Relaxed structures from a DFT study of interstitial H in amorphous Ga-Zn oxide (Ga:Zn = 1:1)

They can include metastable forms and reference structures, such as a clean host or a free molecule. Learned potentials proposed many of the starting structures, and made any amorphous part.

A periodic cell (Ga36HO90Zn36, charge +1), relaxed in r2SCAN:
163
Lattice="12.6973 0 0 0 12.6973 0 0 0 12.6973" pbc="T T T"
O 8.057 0.972 0.065
O 5.446 1.062 0.112
O 0.37 7.22 0.209
Zn 6.97 7.311 0.163
Zn 6.75 2.474 0.467
Ga 1.463 5.817 0.552
Zn 3.667 1.198 0.781
O 2.976 12.083 0.916
O 7.247 11.288 0.997
Zn 11.988 8.639 1.192
O 10.322 12.381 1.334
O 5.818 6.167 1.505
O 7.89 8.434 1.462
Ga 8.474 12.617 1.539
Zn 1.318 11.511 1.598
Ga 11.215 1.381 1.651
Zn 10.023 4.526 1.704
O 3.091 7.914 1.694
O 0.324 1.791 1.933
Zn 0.435 3.66 2.016
O 0.59 9.822 2.045
O 1.983 4.889 2.057
O 6.924 3.322 2.194
Ga 6.907 9.814 2.152
O 10.104 2.685 2.421
O 11.796 4.967 2.423
O 8.625 5.733 2.354
O 10.783 7.76 2.477
Ga 6.898 5.11 2.601
Ga 8.976 7.532 2.638
O 3.605 1.696 2.718
Zn 4.683 7.308 2.701
Ga 1.834 8.714 2.773
H 4.245 2.358 3.01
O 7.879 0.679 3.081
O 5.568 8.971 3.1
Ga 11.816 6.508 3.369
O 0.865 7.235 3.408
O 4.908 11.697 3.442
O 7.933 10.562 3.483
Ga 2.042 5.789 3.649
Zn 0.606 1.111 3.733
Ga 7.37 2.341 3.684
O 1.856 12.264 3.663
O 11.325 0.765 3.76
Ga 3.65 0.232 3.873
Zn 6.711 12.079 3.906
Ga 10.33 2.317 4.239
O 3.699 6.346 4.158
O 6.375 5.216 4.346
O 2.521 9.592 4.276
Zn 4.464 10.003 4.313
O 8.47 7.882 4.444
O 5.934 2.194 4.839
O 8.689 2.922 4.841
Zn 10.777 11.926 4.827
Ga 1.448 10.931 4.917
O 1.11 5.079 5.042
Ga 8.256 9.71 5.043
O 11.289 6.409 5.116
O 1.483 2.02 5.159
O 12.39 10.805 5.191
Zn 7.24 6.51 5.442
O 11.468 3.223 5.473
O 9.938 10.251 5.509
Zn 5.654 3.924 5.627
O 3.929 0.372 5.701
Ga 0.618 3.49 5.759
O 7.024 11.816 5.775
Zn 9.85 7.42 5.873
O 9.836 0.535 6.008
Ga 3.904 6.408 5.992
Zn 5.747 0.67 6.182
Zn 0.369 6.641 6.173
O 4.527 9.904 6.33
O 5.555 7.196 6.359
Zn 10.558 4.85 6.46
O 8.797 5.91 6.521
Ga 11.514 9.712 6.476
Zn 2.36 1.049 6.555
Zn 8.082 2.862 6.716
O 2.338 7.02 6.685
O 7.589 9.127 6.73
O 1.835 11.604 6.766
Ga 8.352 12.53 6.808
Zn 10.999 1.738 6.943
O 4.172 4.709 6.853
O 12.672 8.381 7.055
Ga 5.8 8.854 7.136
O 6.75 4.14 7.363
O 7.223 1.224 7.456
O 10.158 8.434 7.547
Ga 3.38 10.734 7.497
O 12.604 0.999 7.623
O 9.855 3.216 7.554
O 0.97 3.683 7.562
O 11.739 5.915 7.736
O 11.473 10.967 7.837
Ga 0.292 11.94 7.891
Ga 8.82 9.589 8.103
Zn 2.864 3.658 8.217
Zn 8.061 5.613 8.226
O 8.614 11.408 8.198
Ga 5.396 4.951 8.336
O 2.678 1.629 8.395
Ga 2.28 7.724 8.352
Ga 11.632 7.648 8.575
O 2.521 9.517 8.575
O 4.42 11.799 8.59
Zn 0.638 2.208 8.921
Zn 0.115 4.946 8.99
O 5.872 9.116 8.993
O 6.432 6.279 9.068
O 3.81 6.985 9.198
Zn 7.086 1.207 9.421
Ga 9.769 3.3 9.379
Ga 3.753 0.574 9.467
O 1.099 6.809 9.511
O 4.295 4.184 9.603
O 0.547 11.639 9.728
O 8.851 4.826 9.77
Zn 11.24 10.605 9.76
Zn 5.654 10.85 9.844
O 5.224 1.584 9.924
Ga 5.425 7.558 9.918
O 12.344 9.008 9.87
O 9.267 9.633 9.914
O 8.868 1.824 9.955
O 11.51 3.606 9.998
O 1.687 4.157 9.978
Zn 1.41 9.859 10.138
Zn 8.744 11.529 10.165
Zn 2.79 5.735 10.277
O 10.883 6.962 10.345
O 7.016 12.182 10.495
O 0.681 1.755 10.817
O 2.826 12.539 10.922
Ga 4.787 2.986 11.014
O 10.423 12.007 11.026
Ga 9.574 5.837 11.104
Zn 12.657 7.485 11.094
Ga 0.961 0.009 11.184
Zn 9.73 8.565 11.446
Ga 1.689 3.136 11.498
Zn 9.607 1.158 11.582
O 8.48 7.139 11.729
O 2.546 9.607 11.687
O 5.293 7.472 11.763
O 5.187 10.896 11.766
Ga 11.548 3.573 11.863
O 3.298 2.667 12.127
O 5.909 3.93 12.083
Ga 3.434 11.17 12.104
O 3.006 6.007 12.207
Ga 6.389 12.286 12.296
O 10.238 4.732 12.427
O 11.06 1.956 12.547
Zn 3.42 8.071 12.474
O 0.534 4.153 12.57
Zn 4.884 5.468 12.612
O 10.878 9.58 12.617
Ga 11.115 11.383 12.641
O 0.182 11.966 12.674

A periodic cell (Ga36HO90Zn36, charge +1), relaxed in HSE06:
163
Lattice="12.6973 0 0 0 12.6973 0 0 0 12.6973" pbc="T T T"
O 5.45 1.049 0.127
O 8.053 0.964 0.066
O 0.375 7.21 0.201
Zn 6.978 7.322 0.158
Zn 6.74 2.471 0.468
Ga 1.469 5.816 0.55
Zn 3.675 1.198 0.792
O 2.964 12.086 0.903
O 7.245 11.283 1.01
Zn 11.988 8.637 1.187
O 10.315 12.391 1.33
O 5.826 6.167 1.502
O 7.889 8.434 1.476
Ga 8.467 12.62 1.538
Zn 1.312 11.502 1.581
Ga 11.207 1.389 1.651
Zn 10.031 4.531 1.698
O 3.092 7.919 1.697
O 0.306 1.796 1.948
Zn 0.441 3.665 2.009
O 0.599 9.812 2.042
O 1.984 4.895 2.056
O 6.936 3.323 2.195
Ga 6.909 9.811 2.163
O 8.626 5.733 2.343
O 10.107 2.691 2.423
O 11.799 4.967 2.427
O 10.789 7.75 2.477
Ga 6.904 5.108 2.592
Ga 8.985 7.522 2.628
O 3.616 1.701 2.728
Zn 4.685 7.306 2.699
Ga 1.835 8.708 2.777
H 4.262 2.349 3.025
O 7.864 0.676 3.073
O 5.56 8.977 3.09
Ga 11.825 6.505 3.369
O 0.873 7.227 3.408
O 7.916 10.55 3.51
O 4.897 11.707 3.457
Zn 0.59 1.102 3.739
Ga 7.367 2.337 3.683
Ga 2.046 5.784 3.651
O 1.854 12.267 3.673
O 11.309 0.77 3.77
Ga 3.642 0.239 3.883
Zn 6.707 12.075 3.917
Ga 10.332 2.328 4.234
O 3.698 6.344 4.162
O 6.38 5.227 4.331
O 2.512 9.595 4.274
Zn 4.457 10.008 4.308
O 8.487 7.857 4.437
O 5.927 2.214 4.827
O 8.687 2.9 4.842
Zn 10.771 11.928 4.842
Ga 1.45 10.934 4.918
O 1.116 5.071 5.038
Ga 8.289 9.664 5.029
O 11.303 6.405 5.111
O 1.461 2.021 5.164
O 12.396 10.816 5.199
Zn 7.247 6.498 5.447
O 11.464 3.223 5.478
O 9.958 10.219 5.495
Zn 5.645 3.943 5.609
O 3.918 0.402 5.7
Ga 0.612 3.493 5.761
O 6.987 11.879 5.79
Zn 9.865 7.401 5.879
O 9.828 0.518 6.03
Ga 3.908 6.419 5.992
Zn 5.737 0.709 6.182
Zn 0.374 6.642 6.17
O 4.525 9.904 6.336
O 5.557 7.207 6.356
Zn 10.562 4.846 6.473
O 8.802 5.906 6.53
Ga 11.528 9.713 6.472
Zn 2.345 1.048 6.553
Zn 8.087 2.872 6.723
O 2.345 7.024 6.688
O 7.592 9.148 6.718
O 4.173 4.722 6.848
O 1.835 11.595 6.771
Ga 8.327 12.549 6.818
Zn 10.994 1.73 6.94
O 12.667 8.38 7.051
Ga 5.808 8.863 7.13
O 6.747 4.155 7.345
O 7.223 1.249 7.478
O 10.161 8.431 7.543
Ga 3.378 10.725 7.502
O 12.6 0.99 7.63
O 9.86 3.212 7.568
O 0.97 3.68 7.561
O 11.745 5.923 7.736
O 11.478 10.959 7.835
Ga 0.29 11.937 7.891
Ga 8.84 9.602 8.08
Zn 2.867 3.656 8.217
Zn 8.055 5.61 8.234
O 8.612 11.411 8.188
Ga 5.394 4.952 8.325
O 2.682 1.627 8.395
Ga 2.284 7.714 8.355
Ga 11.634 7.653 8.569
O 2.516 9.506 8.569
O 4.401 11.789 8.603
Zn 0.654 2.199 8.916
Zn 0.116 4.94 8.987
O 5.867 9.112 8.987
O 6.422 6.277 9.061
O 3.809 6.983 9.204
Zn 7.085 1.211 9.44
Ga 9.771 3.304 9.389
Ga 3.747 0.571 9.47
O 1.107 6.8 9.511
O 4.303 4.179 9.59
O 0.541 11.636 9.726
O 8.863 4.834 9.773
Zn 11.246 10.601 9.756
Zn 5.651 10.848 9.848
O 5.213 1.578 9.936
Ga 5.423 7.556 9.91
O 12.349 9 9.867
O 9.273 9.635 9.892
O 8.866 1.844 9.975
O 11.508 3.613 10.005
O 1.696 4.148 9.975
Zn 1.414 9.86 10.132
Zn 8.741 11.521 10.153
Zn 2.788 5.733 10.281
O 10.883 6.965 10.339
O 7.018 12.176 10.504
O 0.682 1.75 10.815
O 2.813 12.532 10.913
Ga 4.775 2.988 11.007
O 10.413 12.001 11.031
Ga 9.581 5.841 11.107
Zn 12.656 7.469 11.085
Ga 0.953 0.006 11.18
Zn 9.74 8.568 11.423
Ga 1.687 3.129 11.492
Zn 9.607 1.155 11.591
O 8.497 7.141 11.739
O 2.554 9.613 11.683
O 5.302 7.473 11.753
O 5.182 10.903 11.769
Ga 11.553 3.576 11.863
O 3.292 2.658 12.116
O 5.895 3.921 12.078
Ga 3.432 11.176 12.098
O 3.008 6.007 12.208
Ga 6.39 12.279 12.304
O 10.25 4.737 12.421
Zn 3.425 8.076 12.478
O 11.058 1.967 12.551
O 0.542 4.149 12.563
Zn 4.891 5.472 12.614
O 10.877 9.585 12.616
Ga 11.105 11.385 12.643
O 0.17 11.965 12.664

A periodic cell (Ga36O90Zn36), relaxed in r2SCAN:
162
Lattice="12.6973 0 0 0 12.6973 0 0 0 12.6973" pbc="T T T"
O 8.001 0.97 0.064
O 5.379 1.094 0.104
O 0.33 7.257 0.221
Zn 6.928 7.302 0.185
Zn 6.704 2.481 0.502
Ga 1.403 5.84 0.56
Zn 3.649 1.246 0.929
O 2.959 12.073 0.899
O 7.184 11.303 0.993
Zn 11.959 8.675 1.22
O 10.279 12.365 1.31
O 5.763 6.163 1.525
O 7.828 8.462 1.454
Ga 8.446 12.6 1.527
Zn 9.939 4.594 1.705
O 3.046 7.928 1.713
Zn 1.325 11.533 1.661
Ga 11.201 1.356 1.758
O 0.308 1.897 1.883
Zn 0.257 3.763 2.006
O 1.888 4.918 2.07
O 0.57 9.838 2.069
O 6.977 3.353 2.199
Ga 6.845 9.839 2.162
O 10.135 2.786 2.412
O 11.707 5.119 2.383
O 8.568 5.811 2.39
O 10.718 7.869 2.527
Ga 6.858 5.13 2.624
Zn 4.632 7.309 2.719
Ga 8.908 7.619 2.684
O 3.357 1.674 2.774
Ga 1.807 8.736 2.815
O 7.871 0.708 3.057
O 5.529 8.964 3.118
Zn 1.428 1.511 3.356
Ga 11.75 6.606 3.4
O 7.954 10.556 3.436
O 4.995 11.672 3.437
O 0.822 7.273 3.46
O 1.9 12.245 3.64
O 11.169 0.773 3.663
Ga 7.373 2.362 3.691
Ga 1.98 5.8 3.665
Ga 3.759 0.244 3.815
Zn 6.778 12.095 3.916
Ga 10.336 2.344 4.218
O 3.644 6.347 4.174
O 2.496 9.611 4.316
Zn 4.436 10.012 4.329
O 6.335 5.207 4.372
O 8.382 7.957 4.48
O 8.7 2.934 4.845
Zn 10.794 11.952 4.768
O 6.024 2.15 4.932
Ga 1.418 10.996 4.901
O 1.039 5.083 5.048
O 11.217 6.454 5.138
Ga 8.176 9.846 5.113
O 1.51 2.048 5.189
O 12.368 10.813 5.204
Zn 7.191 6.551 5.426
O 11.445 3.242 5.49
O 9.916 10.271 5.519
Zn 5.62 3.894 5.63
O 3.978 0.284 5.684
Ga 0.591 3.478 5.776
O 7.17 11.643 5.755
Zn 9.766 7.475 5.883
O 9.859 0.51 6.043
Ga 3.864 6.387 6.007
Zn 5.764 0.608 6.211
Zn 0.315 6.639 6.184
O 4.525 9.908 6.346
O 5.505 7.19 6.367
Zn 2.414 1.029 6.511
Zn 10.5 4.867 6.451
O 8.744 5.925 6.513
Ga 11.48 9.729 6.482
Zn 8.046 2.801 6.696
O 2.297 6.989 6.709
O 7.563 9.08 6.792
O 1.817 11.636 6.775
Ga 8.417 12.464 6.842
Zn 10.984 1.764 6.939
O 4.152 4.686 6.862
O 12.632 8.382 7.062
Ga 5.769 8.832 7.167
O 7.222 1.124 7.448
O 6.726 4.074 7.397
Ga 3.352 10.737 7.487
O 9.803 3.215 7.556
O 0.941 3.688 7.579
O 10.127 8.434 7.581
O 12.564 1.015 7.654
O 11.695 5.906 7.746
O 11.457 10.972 7.853
Ga 0.267 11.961 7.898
Zn 2.83 3.653 8.228
Zn 8.012 5.589 8.208
Ga 8.771 9.54 8.172
O 8.603 11.366 8.254
O 2.673 1.62 8.368
Ga 5.371 4.891 8.358
Ga 2.231 7.721 8.363
Ga 11.602 7.643 8.582
O 2.481 9.519 8.557
O 4.408 11.792 8.581
Zn 0.64 2.201 8.933
Zn 0.062 4.931 9.007
O 5.825 9.094 9.024
O 6.378 6.255 9.063
O 3.75 6.987 9.23
Zn 7.066 1.186 9.425
Ga 9.725 3.296 9.38
Ga 3.734 0.569 9.457
O 1.043 6.809 9.518
O 4.253 4.161 9.626
O 0.514 11.647 9.741
O 8.808 4.828 9.761
Zn 11.21 10.614 9.767
O 5.203 1.582 9.921
Ga 5.377 7.529 9.935
O 12.307 9.014 9.874
Zn 5.619 10.837 9.858
O 8.832 1.822 9.973
O 11.455 3.599 10.021
O 1.641 4.149 9.997
O 9.21 9.605 9.976
Zn 1.376 9.868 10.128
Zn 8.706 11.504 10.222
Zn 2.738 5.724 10.291
O 10.848 6.957 10.358
O 6.979 12.177 10.504
O 0.653 1.755 10.831
O 2.8 12.526 10.894
O 10.4 12.006 11.026
Ga 4.74 2.949 11.056
Ga 9.535 5.829 11.099
Zn 12.612 7.502 11.107
Ga 0.944 0.011 11.204
Ga 1.638 3.143 11.535
Zn 9.693 8.549 11.503
Zn 9.578 1.166 11.612
O 2.527 9.597 11.662
O 8.443 7.12 11.755
O 5.254 7.451 11.779
O 5.154 10.9 11.769
Ga 11.484 3.542 11.889
O 5.863 3.928 12.099
Ga 3.398 11.169 12.096
O 3.246 2.665 12.152
O 2.953 6.013 12.222
Ga 6.333 12.311 12.302
O 10.167 4.711 12.425
Zn 3.371 8.07 12.488
O 11.033 1.926 12.598
O 0.465 4.189 12.559
Zn 4.83 5.457 12.631
O 10.866 9.587 12.615
Ga 11.106 11.393 12.641
O 0.175 11.963 12.695

A periodic cell (Ga36HO90Zn36, charge -1), relaxed in r2SCAN:
163
Lattice="12.6973 0 0 0 12.6973 0 0 0 12.6973" pbc="T T T"
O 5.384 1.028 0.129
O 8.039 1.005 0.119
Zn 7.072 7.3 0.086
O 0.474 7.159 0.285
Zn 6.684 2.449 0.49
Zn 3.569 1.081 0.737
O 2.872 11.956 0.9
Ga 0.659 5.393 1.027
O 7.173 11.276 0.952
Zn 12.003 8.71 1.238
O 10.274 12.307 1.317
Ga 11.282 1.273 1.447
O 5.838 6.199 1.542
O 7.839 8.435 1.456
Zn 1.043 11.801 1.487
Ga 8.421 12.569 1.536
Zn 10.128 4.591 1.586
O 0.337 0.936 1.778
O 3.089 8.145 1.773
O 0.544 9.987 2.046
O 7.032 3.35 2.173
O 11.876 5.322 2.171
Ga 6.901 9.829 2.156
O 10.454 2.735 2.269
O 1.976 4.814 2.251
O 8.726 5.74 2.385
O 10.742 7.951 2.537
O 3.512 1.681 2.575
Ga 6.962 5.15 2.569
Zn 4.69 7.4 2.638
Ga 8.954 7.584 2.634
Ga 1.809 8.916 2.8
O 7.869 0.68 3.083
O 5.563 9.056 3.142
Zn 2.716 3.237 3.233
Ga 11.769 6.688 3.393
O 0.822 7.394 3.364
O 8.027 10.596 3.376
O 4.96 11.81 3.65
Zn 0.552 1.06 3.689
Ga 7.474 2.379 3.652
Ga 2.027 5.997 3.66
Ga 3.67 0.372 3.835
O 1.916 12.356 3.879
O 11.329 0.806 3.992
Zn 6.803 12.073 4.029
Ga 10.495 2.456 4.091
O 3.659 6.589 4.185
H 3.712 4 4.296
O 6.408 5.202 4.31
Zn 4.444 10.054 4.345
O 8.396 7.932 4.426
O 2.492 9.639 4.366
O 8.859 2.952 4.716
O 1.538 2.314 4.83
Zn 10.733 11.941 4.95
Ga 1.5 11.008 5.027
O 6.277 2.327 5.065
Zn 5.151 3.912 5.067
O 1.081 5.284 5.063
O 11.227 6.492 5.108
Ga 8.245 9.805 5.059
O 11.502 3.351 5.427
Zn 7.188 6.543 5.416
O 10.056 10.111 5.364
O 3.91 0.838 5.638
O 12.479 11.063 5.594
Ga 0.62 3.653 5.683
O 7.314 11.382 5.755
Zn 9.754 7.472 5.893
Ga 3.88 6.442 6.018
O 9.762 0.392 6.212
Zn 0.321 6.718 6.217
Zn 5.611 0.921 6.329
O 5.517 7.24 6.281
Zn 10.485 4.869 6.441
O 4.549 9.961 6.356
Zn 2.222 1.186 6.467
Zn 7.94 2.797 6.526
O 8.748 5.906 6.49
Ga 11.405 9.703 6.594
Zn 10.963 1.752 6.789
O 4.231 4.709 6.821
O 2.333 7.028 6.771
O 7.627 8.916 6.767
O 1.985 11.704 6.788
Ga 8.322 12.31 6.978
O 12.658 8.447 7.09
Ga 5.809 8.848 7.109
O 0.017 1.045 7.292
O 7.135 0.994 7.444
O 9.78 3.171 7.434
O 1.012 3.679 7.489
O 10.167 8.411 7.647
Ga 3.399 10.724 7.564
Ga 0.211 11.926 7.58
O 6.928 3.88 7.74
O 11.719 5.899 7.699
O 11.319 11.053 7.855
Zn 2.87 3.687 8.23
Zn 8.053 5.529 8.21
Ga 5.471 4.8 8.271
Ga 8.668 9.318 8.266
O 2.651 1.656 8.376
Ga 2.267 7.737 8.433
O 8.562 11.162 8.352
Ga 11.722 7.63 8.644
O 2.456 9.549 8.595
O 4.438 11.837 8.589
Zn 0.585 2.167 8.796
Zn 0.103 4.936 8.943
O 6.377 6.299 8.859
O 5.753 9.108 8.958
Ga 9.689 3.247 9.254
O 3.727 7.026 9.323
Zn 7.019 1.163 9.418
O 0.878 6.96 9.433
Ga 3.688 0.573 9.473
O 0.497 11.756 9.492
O 4.306 4.184 9.592
O 8.922 4.828 9.75
Zn 11.302 10.847 9.745
O 11.486 3.456 9.823
O 5.176 1.57 9.922
O 8.795 1.792 9.881
O 1.676 4.277 9.941
Ga 5.44 7.505 9.877
Zn 5.562 10.803 9.868
O 12.167 9.114 9.969
O 8.635 9.203 10.096
Zn 1.264 9.93 10.089
Zn 8.501 11.131 10.327
Zn 2.941 5.687 10.422
O 10.947 6.897 10.38
O 6.929 12.15 10.548
O 0.697 1.803 10.713
O 2.761 12.425 10.875
Ga 0.917 0.029 11.025
Ga 4.781 2.984 11.021
O 10.18 11.834 11.015
Ga 9.683 5.716 11.13
Zn 12.652 7.511 11.174
Ga 1.702 3.213 11.442
Zn 9.786 8.451 11.431
Zn 9.439 1.039 11.496
Ga 11.562 3.297 11.689
O 5.554 7.269 11.657
O 2.306 9.478 11.667
O 5.038 10.831 11.761
O 3.254 2.568 12.028
O 5.87 3.911 12.123
O 8.797 6.929 12.104
Ga 3.264 10.984 12.122
O 11.062 1.68 12.337
O 10.302 4.474 12.333
O 2.994 5.914 12.301
O 0.094 11.763 12.333
Ga 6.224 12.215 12.306
O 0.416 3.985 12.511
Zn 4.887 5.563 12.604
O 10.827 9.508 12.647
Ga 11.023 11.306 12.597
Zn 2.55 7.787 12.658

A periodic cell (Ga36HO90Zn36, charge -1), relaxed in HSE06:
163
Lattice="12.6973 0 0 0 12.6973 0 0 0 12.6973" pbc="T T T"
O 5.39 1.014 0.142
O 8.041 1.012 0.117
Zn 7.081 7.299 0.085
O 0.471 7.149 0.282
Zn 6.678 2.45 0.488
Zn 3.579 1.08 0.75
O 2.861 11.958 0.887
Ga 0.649 5.394 1.031
O 7.173 11.278 0.954
Zn 11.987 8.721 1.246
O 10.265 12.317 1.304
Ga 11.279 1.276 1.442
O 5.841 6.198 1.542
O 7.841 8.43 1.462
Zn 1.035 11.796 1.469
Ga 8.415 12.577 1.525
Zn 10.13 4.594 1.592
O 0.322 0.922 1.785
O 3.075 8.144 1.783
O 0.542 9.985 2.049
O 7.034 3.351 2.176
O 11.875 5.329 2.176
Ga 6.907 9.825 2.152
O 10.466 2.735 2.278
O 1.965 4.825 2.252
O 8.721 5.745 2.382
O 10.739 7.943 2.542
O 3.509 1.682 2.586
Ga 6.962 5.15 2.565
Zn 4.686 7.406 2.634
Ga 8.951 7.583 2.642
Ga 1.801 8.916 2.808
O 7.863 0.68 3.072
O 5.549 9.073 3.116
Zn 2.708 3.24 3.229
Ga 11.771 6.691 3.398
O 0.82 7.395 3.374
O 8.025 10.583 3.376
Ga 7.475 2.374 3.649
Zn 0.546 1.05 3.692
Ga 2.024 5.999 3.663
O 4.956 11.829 3.683
Ga 3.667 0.388 3.855
O 1.921 12.367 3.912
O 11.328 0.808 4.009
Zn 6.81 12.062 4.017
Ga 10.498 2.452 4.095
O 3.656 6.584 4.186
H 3.693 4.025 4.299
O 6.411 5.208 4.301
Zn 4.442 10.062 4.341
O 8.395 7.934 4.428
O 2.488 9.65 4.361
O 8.859 2.93 4.715
O 1.524 2.325 4.822
Zn 5.153 3.918 5.049
Ga 1.504 11.008 5.037
Zn 10.74 11.938 4.966
O 6.276 2.33 5.053
O 1.074 5.285 5.06
O 11.226 6.497 5.107
Ga 8.258 9.807 5.06
O 11.499 3.35 5.429
Zn 7.188 6.541 5.417
O 10.068 10.097 5.365
O 3.905 0.868 5.648
O 12.487 11.056 5.603
Ga 0.615 3.658 5.68
O 7.338 11.386 5.743
Zn 9.751 7.469 5.896
Ga 3.884 6.445 6.015
O 9.772 0.388 6.226
Zn 0.32 6.72 6.217
Zn 5.61 0.952 6.331
O 5.516 7.246 6.279
Zn 10.486 4.872 6.447
O 4.555 9.961 6.362
Zn 2.21 1.185 6.464
Zn 7.949 2.799 6.531
O 8.747 5.906 6.498
Ga 11.412 9.702 6.6
Zn 10.969 1.752 6.79
O 4.235 4.716 6.814
O 2.341 7.027 6.769
O 7.63 8.928 6.77
O 1.987 11.689 6.796
Ga 8.323 12.315 6.974
O 12.657 8.444 7.094
Ga 5.814 8.848 7.111
O 0.025 1.036 7.298
O 7.137 0.991 7.445
O 9.789 3.17 7.446
O 1.013 3.672 7.482
O 10.174 8.415 7.646
Ga 3.401 10.712 7.568
Ga 0.217 11.92 7.583
O 6.92 3.879 7.732
O 11.724 5.904 7.7
O 11.33 11.048 7.857
Zn 2.872 3.685 8.225
Zn 8.043 5.518 8.217
Ga 5.466 4.797 8.262
Ga 8.681 9.33 8.256
O 8.568 11.168 8.343
O 2.66 1.652 8.377
Ga 2.27 7.727 8.428
Ga 11.728 7.63 8.642
O 2.459 9.535 8.589
O 4.425 11.825 8.602
Zn 0.619 2.156 8.793
O 6.366 6.293 8.847
Zn 0.096 4.925 8.943
O 5.748 9.098 8.957
Ga 9.69 3.248 9.261
O 3.725 7.019 9.321
Zn 7.018 1.157 9.423
O 0.886 6.953 9.433
Ga 3.688 0.567 9.476
O 0.503 11.749 9.492
O 4.307 4.176 9.58
Zn 11.315 10.842 9.745
O 11.478 3.467 9.839
O 8.927 4.828 9.753
O 5.17 1.565 9.929
O 8.792 1.802 9.889
O 1.676 4.262 9.938
Ga 5.436 7.495 9.87
Zn 5.555 10.793 9.873
O 12.174 9.104 9.969
O 8.652 9.217 10.081
Zn 1.272 9.92 10.083
Zn 8.508 11.142 10.312
Zn 2.927 5.684 10.417
O 10.949 6.893 10.374
O 6.925 12.139 10.555
O 0.695 1.794 10.71
O 2.755 12.42 10.869
Ga 0.917 0.023 11.02
Ga 4.768 2.985 11.013
O 10.183 11.835 11.011
Ga 9.685 5.72 11.126
Zn 12.651 7.496 11.169
Ga 1.694 3.202 11.439
Zn 9.787 8.454 11.42
Zn 9.444 1.045 11.499
O 5.573 7.263 11.642
Ga 11.558 3.314 11.697
O 2.307 9.481 11.669
O 5.031 10.83 11.766
O 3.248 2.563 12.018
O 5.859 3.9 12.113
O 8.798 6.935 12.085
Ga 3.26 10.985 12.119
O 11.059 1.701 12.342
O 10.306 4.491 12.338
O 3.008 5.923 12.288
O 0.081 11.772 12.324
Ga 6.218 12.205 12.308
O 0.419 3.989 12.507
Zn 4.898 5.567 12.597
O 10.825 9.516 12.643
Ga 11.015 11.311 12.593
Zn 2.548 7.786 12.67
